Relaxed structures from a DFT study of gaseous RuI(CO)4; name: tetracarbonyliodoruthenium

They can include metastable forms and fragments. An ion may have rearranged or come apart. Learned potentials proposed many of the starting structures.

The neutral form of RuI(CO)4 (4 C, 1 I, 4 O and 1 Ru atoms, doublet), relaxed in ωB97X-D3(BJ):
10
pbc="F F F"
Ru -0.116 -0.273 0.139
I -2.093 -1.9 -0.535
C -1.45 0.604 1.28
O -2.241 1.106 1.912
C 1.029 -1.529 -0.839
O 1.667 -2.255 -1.426
C -0.18 1.056 -1.274
O -0.193 1.846 -2.087
C 1.351 0.449 1.129
O 2.225 0.896 1.701

The cation of RuI(CO)4 (4 C, 1 I, 4 O and 1 Ru atoms, charge +1, singlet), relaxed in ωB97X-D3(BJ):
10
pbc="F F F"
Ru -0.149 -0.338 0.166
I -2.036 -1.97 -0.381
C -1.528 0.645 1.232
O -2.32 1.186 1.809
C 1.004 -1.538 -0.945
O 1.625 -2.215 -1.584
C -0.092 1.014 -1.125
O -0.102 1.803 -1.928
C 1.366 0.483 1.102
O 2.233 0.933 1.656

The anion of RuI(CO)4 (4 C, 1 I, 4 O and 1 Ru atoms, charge -1, singlet), relaxed in ωB97X-D3(BJ):
10
pbc="F F F"
Ru -0.089 -0.112 0.009
I -1.812 -2.263 0.155
C -1.4 0.825 1.066
O -2.197 1.352 1.692
C 1.044 -1.272 -1.032
O 1.691 -1.985 -1.646
C -0.278 1.102 -1.425
O -0.278 1.918 -2.243
C 1.234 0.093 1.342
O 2.085 0.342 2.082
